Computed properties of Li2RaTiSe4 (I-42m)

Li2RaTiSe4 was built from Li2RaGeSe4 (I-42m; itself a constructed crystal) by replacing Ge by Ti.

Method
VASP relaxed the cell in PBEsol, with PBE PAW potentials (Li_sv, Ti_sv, Se, Ra_sv), a 520 eV cutoff, Gaussian smearing of 0.02 eV. A copy was also relaxed with the hybrid HSE06 (VASP) and the machine-learned potential PET-MAD-S 1.6.

Computing times, on virtual CPUs of a shared Intel Xeon server
Method | k-points | One run
PBEsol (VASP) | 5×5×5 | 96 s on 1 CPU
r2SCAN (VASP) | 5×5×5 | 4.1 min on 1 CPU
MS0 (VASP) | 5×5×5 | 7.5 min on 1 CPU
sX-LDA (VASP) | 3×3×3 | 5.8 min on 16 CPUs
HSE06 (VASP) | 3×3×3 | 2.7 min on 12 CPUs
PET-MAD-S 1.6 | n/a | under 1 s on 1 CPU
One run is the wall time to compute the 8-atom cell from scratch, at fixed geometry with those k-points, plus any analysis of its bands, orbitals and charges, which differs between methods. Semilocal runs correct the energies, forces and stresses of sX-LDA (VASP) and HSE06 (VASP) for a coarse k-mesh, and a single run's time leaves them out.

Spin-orbit coupling is left out of the properties listed below, though the crystal holds Ra. The HSE06 k-mesh is coarse, which can put its gap about 0.05 eV off.

Properties
Property | PBEsol | HSE06 | PET-MAD-S 1.6
Band gap (eV) | 1.55 | 2.67 | n/a
Formation energy (eV/atom) | −1.348 | −1.537 | −1.560
Volume per atom (Å³) | 26.22 | 27.05 | 27.69
Mean static permittivity | 11.2 | n/a | n/a
Bulk modulus (GPa) | 35 | n/a | 37
Harmonic-mean electron mass (m_e) | 2.311 | 4.230 | n/a

In PBEsol the gap is direct; the valence edge is mainly Se p; the conduction edge is mainly Ti d.

Stability
At 0 K, PBEsol finds no imaginary vibration at the zone centre.

Structure
The crystal is tetragonal (I-42m). Its primitive cell in JSON:
{"lattice_angstrom": [[-3.5061, 4.2658, -3.5061], [3.5061, 4.2658, 3.5061], [3.5061, -4.2658, -3.5061]], "species": ["Li", "Li", "Ti", "Se", "Se", "Se", "Se", "Ra"], "fractional": [[0.75, 0.25, 0.5], [0.25, 0.75, 0.5], [0.5, 0.5, 0.0], [0.5306, 0.5306, 0.3895], [0.4694, 0.8589, 0.0], [0.1411, 0.1411, 0.6105], [0.8589, 0.4694, 0.0], [0.0, 0.0, 0.0]]}